Relaxed surfaces of LiNiGa (P-3m1)

Miller indices refer to the conventional cell with roughly a = 4.1 Å, c = 4.9 Å. A slab's termination, or an adsorbate's site, needn't be the most stable one. Unless it was free, the lattice is the bulk crystal's, which may come from another functional.

A (10-10) slab (16 Ga, 16 Li and 16 Ni atoms), relaxed in r2SCAN:
48
Lattice="4.8976 0 0 0 8.258 0 0 0 28.3634" pbc="T T F"
Li 0.128 0 6.983
Li 0.128 4.129 6.983
Ga 3.202 2.065 8.224
Ga 3.202 6.193 8.224
Ni 0.707 2.065 8.463
Ni 0.707 6.193 8.463
Ga 1.632 0 9.286
Ga 1.632 4.129 9.286
Ni 4.107 0 9.374
Ni 4.108 4.129 9.375
Li 2.418 2.065 10.637
Li 2.418 6.194 10.637
Li 4.86 2.064 10.694
Li 4.86 6.194 10.694
Ni 0.923 0 11.763
Ga 3.414 0 11.776
Ni 0.923 4.129 11.763
Ga 3.414 4.129 11.776
Ga 1.506 2.065 12.99
Ni 4.003 2.065 13.007
Ga 1.506 6.193 12.99
Ni 4.003 6.193 13.007
Li 0 0 14.182
Li 2.449 0 14.182
Li 0 4.129 14.182
Li 2.449 4.129 14.182
Ni 0.894 2.064 15.356
Ga 3.391 2.064 15.374
Ni 0.894 6.194 15.356
Ga 3.391 6.194 15.374
Ga 1.483 0 16.587
Ni 3.974 0 16.601
Ga 1.483 4.129 16.587
Ni 3.975 4.129 16.6
Li 0.037 2.065 17.669
Li 2.479 2.065 17.727
Li 0.037 6.193 17.669
Li 2.479 6.194 17.727
Ni 0.79 0 18.988
Ni 0.79 4.129 18.989
Ga 3.266 0 19.078
Ga 3.266 4.129 19.078
Ni 4.191 2.064 19.9
Ni 4.191 6.194 19.9
Ga 1.695 2.064 20.139
Ga 1.695 6.194 20.139
Li 4.77 0 21.38
Li 4.769 4.129 21.38

A (10-10) slab (8 Ga, 8 Li and 8 Ni atoms), relaxed in r2SCAN with the first 8 atoms held:
24
Lattice="4.129 0 0 0 4.8976 0 0 0 27.1714" pbc="T T F"
Ni 0 0.873 11.798
Ga 0 3.371 11.798
Ga 2.065 1.526 12.99
Ni 2.065 4.024 12.99
Li 0 0 14.182
Li 0 2.449 14.182
Ni 2.065 0.873 15.374
Ga 2.065 3.371 15.374
Li 0 2.329 7.006
Li 0 4.831 7.048
Ga 2.065 3.337 8.213
Ni 2.065 0.866 8.302
Ga 0 1.546 9.422
Ni 0 4.046 9.374
Li 2.065 2.458 10.624
Li 2.065 4.893 10.616
Ga 0 1.458 16.617
Ni 0 3.953 16.576
Li 2.065 0.009 17.695
Li 2.065 2.49 17.701
Ni 0 0.753 19.035
Ga 0 3.247 19.097
Ni 2.065 4.098 19.896
Ga 2.065 1.602 20.042

A (0001) slab (12 Ga, 12 Li and 12 Ni atoms), relaxed in r2SCAN:
36
Lattice="4.129 0 0 0 7.1517 0 0 0 28.7527" pbc="T T F"
Li 0 7.149 6.812
Ga 0 2.435 8.032
Ga 2.065 5.904 8.05
Ni 2.065 1.151 8.573
Ni 0 4.81 8.709
Li 2.065 3.556 9.252
Li 0 0.019 9.406
Ni 0 2.405 10.406
Ni 2.065 5.939 10.425
Ga 2.065 1.186 10.948
Ga 0 4.778 11.043
Li 2.065 3.558 11.849
Li 0 0.02 11.904
Ga 0 2.393 12.893
Ga 2.065 5.95 12.876
Ni 2.065 1.19 13.462
Ni 0 4.768 13.506
Li 0 0.006 14.391
Li 2.065 3.57 14.361
Ni 2.065 5.959 15.247
Ni 0 2.386 15.291
Ga 2.065 1.183 15.86
Ga 0 4.777 15.876
Li 2.065 3.556 16.848
Li 0 0.018 16.904
Ga 2.065 5.95 17.71
Ga 0 2.39 17.805
Ni 2.065 1.171 18.347
Ni 0 4.788 18.328
Li 2.065 3.557 19.346
Li 0 0.019 19.501
Ni 2.065 5.917 20.044
Ni 0 2.424 20.18
Ga 2.065 1.141 20.721
Ga 0 4.823 20.702
Li 2.065 3.579 21.941

A (11-20) slab (10 Ga, 10 Li and 10 Ni atoms), relaxed in r2SCAN:
30
Lattice="4.8976 0 0 0 7.1517 0 0 0 22.318" pbc="T T F"
Li 0 0 6.794
Li 2.449 0 6.901
Ga 1.659 2.475 7.029
Ga 3.238 4.677 7.029
Ni 4.145 2.47 7.242
Ni 0.752 4.681 7.242
Ni 0.839 1.173 9.004
Ni 4.058 5.979 9.004
Ga 3.335 1.162 9.065
Ga 1.563 5.99 9.065
Li 0 3.576 9.234
Li 2.449 3.576 9.223
Li 0 0 11.159
Li 2.449 0 11.159
Ga 1.425 2.315 11.159
Ni 3.924 2.353 11.159
Ni 0.973 4.799 11.159
Ga 3.473 4.837 11.159
Li 0 3.576 13.084
Li 2.449 3.576 13.095
Ni 0.839 1.173 13.314
Ga 3.335 1.162 13.253
Ga 1.563 5.99 13.253
Ni 4.058 5.979 13.314
Ni 4.145 2.47 15.076
Ni 0.752 4.681 15.076
Ga 1.659 2.475 15.289
Ga 3.238 4.677 15.289
Li 2.449 0 15.418
Li 0 0 15.524

A (01-12) slab (12 Ga, 12 Li and 12 Ni atoms), relaxed in r2SCAN:
36
Lattice="4.129 0 0 0 8.6679 0 0 0 24.3376" pbc="T T F"
Li 2.065 5.75 6.462
Li 0 1.379 6.668
Ga 2.065 3.054 7.045
Ga 2.065 8.388 7.187
Ni 0 7.204 7.332
Ni 0 4.235 7.352
Ni 2.065 1.481 8.932
Li 0 0.082 9.089
Li 2.065 4.438 9.078
Ga 0 5.822 9.16
Ni 2.065 7.134 9.191
Ga 0 2.763 9.253
Ga 2.065 0.143 10.962
Li 2.065 2.931 11.094
Ni 0 4.423 11.136
Li 0 7.333 11.191
Ni 0 1.444 11.261
Ga 2.065 5.772 11.261
Li 2.065 1.518 13.147
Ga 0 3.079 13.077
Ni 2.065 7.407 13.077
Ni 2.065 4.428 13.202
Li 0 5.92 13.244
Ga 0 0.04 13.376
Ni 0 1.717 15.147
Ga 2.065 6.088 15.085
Li 2.065 0.101 15.248
Ga 2.065 3.029 15.177
Li 0 4.413 15.259
Ni 0 7.37 15.405
Ni 2.065 1.647 17.006
Ni 2.065 4.617 16.986
Ga 0 0.463 17.151
Ga 0 5.797 17.292
Li 2.065 7.472 17.67
Li 0 3.101 17.875
